Relaxed structures: AgCd2AlTe4

Hydrostatic pressure was applied to AgCd2AlTe4. The atoms and the lattice relaxed at each pressure.

AgCd2AlTe4 (I-42m), relaxed in LDA (SIESTA):
{"group": "I-42m", "cell": {"a": 6.334, "c": 12.472}, "sites": [["Ag", "2a", 0, 0, 0], ["Al", "2b", 0, 0, 0.5], ["Cd", "4d", 0, 0.5, 0.25], ["Te", "8i", 0.2421, 0.2421, 0.6179]]}

AgCd2AlTe4 (I-42m), at 1.5 GPa, relaxed in r2SCAN (our DFT code):
{"group": "I-42m", "cell": {"a": 6.401, "c": 12.46}, "sites": [["Ag", "2a", 0, 0, 0], ["Al", "2b", 0, 0, 0.5], ["Cd", "4d", 0, 0.5, 0.25], ["Te", "8i", 0.239, 0.239, 0.6175]]}

AgCd2AlTe4 (I-42m), at 1.5 GPa, relaxed in PBEsol (our DFT code):
{"group": "I-42m", "cell": {"a": 6.321, "c": 12.412}, "sites": [["Ag", "2a", 0, 0, 0], ["Al", "2b", 0, 0, 0.5], ["Cd", "4d", 0, 0.5, 0.25], ["Te", "8i", 0.2419, 0.2419, 0.6176]]}

AgCd2AlTe4 (I-42m), at 1.5 GPa, relaxed in LDA (SIESTA):
{"group": "I-42m", "cell": {"a": 6.279, "c": 12.349}, "sites": [["Ag", "2a", 0, 0, 0], ["Al", "2b", 0, 0, 0.5], ["Cd", "4d", 0, 0.5, 0.25], ["Te", "8i", 0.2422, 0.2422, 0.618]]}

AgCd2AlTe4 (I-42m), at 3 GPa, relaxed in r2SCAN (our DFT code):
{"group": "I-42m", "cell": {"a": 6.344, "c": 12.334}, "sites": [["Ag", "2a", 0, 0, 0], ["Al", "2b", 0, 0, 0.5], ["Cd", "4d", 0, 0.5, 0.25], ["Te", "8i", 0.2395, 0.2395, 0.6175]]}

AgCd2AlTe4 (I-42m), at 3 GPa, relaxed in PBEsol (our DFT code):
{"group": "I-42m", "cell": {"a": 6.267, "c": 12.291}, "sites": [["Ag", "2a", 0, 0, 0], ["Al", "2b", 0, 0, 0.5], ["Cd", "4d", 0, 0.5, 0.25], ["Te", "8i", 0.2422, 0.2422, 0.6176]]}

AgCd2AlTe4 (I-42m), at 3 GPa, relaxed in LDA (SIESTA):
{"group": "I-42m", "cell": {"a": 6.231, "c": 12.233}, "sites": [["Ag", "2a", 0, 0, 0], ["Al", "2b", 0, 0, 0.5], ["Cd", "4d", 0, 0.5, 0.25], ["Te", "8i", 0.2423, 0.2423, 0.618]]}

AgCd2AlTe4 (I-42m), at 4.5 GPa, relaxed in r2SCAN (our DFT code):
{"group": "I-42m", "cell": {"a": 6.295, "c": 12.218}, "sites": [["Ag", "2a", 0, 0, 0], ["Al", "2b", 0, 0, 0.5], ["Cd", "4d", 0, 0.5, 0.25], ["Te", "8i", 0.2399, 0.2399, 0.6175]]}

AgCd2AlTe4 (I-42m), at 4.5 GPa, relaxed in PBEsol (our DFT code):
{"group": "I-42m", "cell": {"a": 6.221, "c": 12.177}, "sites": [["Ag", "2a", 0, 0, 0], ["Al", "2b", 0, 0, 0.5], ["Cd", "4d", 0, 0.5, 0.25], ["Te", "8i", 0.2424, 0.2424, 0.6177]]}

AgCd2AlTe4 (I-42m), at 4.5 GPa, relaxed in LDA (SIESTA):
{"group": "I-42m", "cell": {"a": 6.191, "c": 12.125}, "sites": [["Ag", "2a", 0, 0, 0], ["Al", "2b", 0, 0, 0.5], ["Cd", "4d", 0, 0.5, 0.25], ["Te", "8i", 0.2424, 0.2424, 0.618]]}

AgCd2AlTe4 (I-42m), at 6 GPa, relaxed in r2SCAN (our DFT code):
{"group": "I-42m", "cell": {"a": 6.253, "c": 12.107}, "sites": [["Ag", "2a", 0, 0, 0], ["Al", "2b", 0, 0, 0.5], ["Cd", "4d", 0, 0.5, 0.25], ["Te", "8i", 0.2402, 0.2402, 0.6175]]}

AgCd2AlTe4 (I-42m), at 6 GPa, relaxed in PBEsol (our DFT code):
{"group": "I-42m", "cell": {"a": 6.181, "c": 12.07}, "sites": [["Ag", "2a", 0, 0, 0], ["Al", "2b", 0, 0, 0.5], ["Cd", "4d", 0, 0.5, 0.25], ["Te", "8i", 0.2425, 0.2425, 0.6177]]}

AgCd2AlTe4 (I-42m), at 6 GPa, relaxed in LDA (SIESTA):
{"group": "I-42m", "cell": {"a": 6.155, "c": 12.02}, "sites": [["Ag", "2a", 0, 0, 0], ["Al", "2b", 0, 0, 0.5], ["Cd", "4d", 0, 0.5, 0.25], ["Te", "8i", 0.2424, 0.2424, 0.618]]}
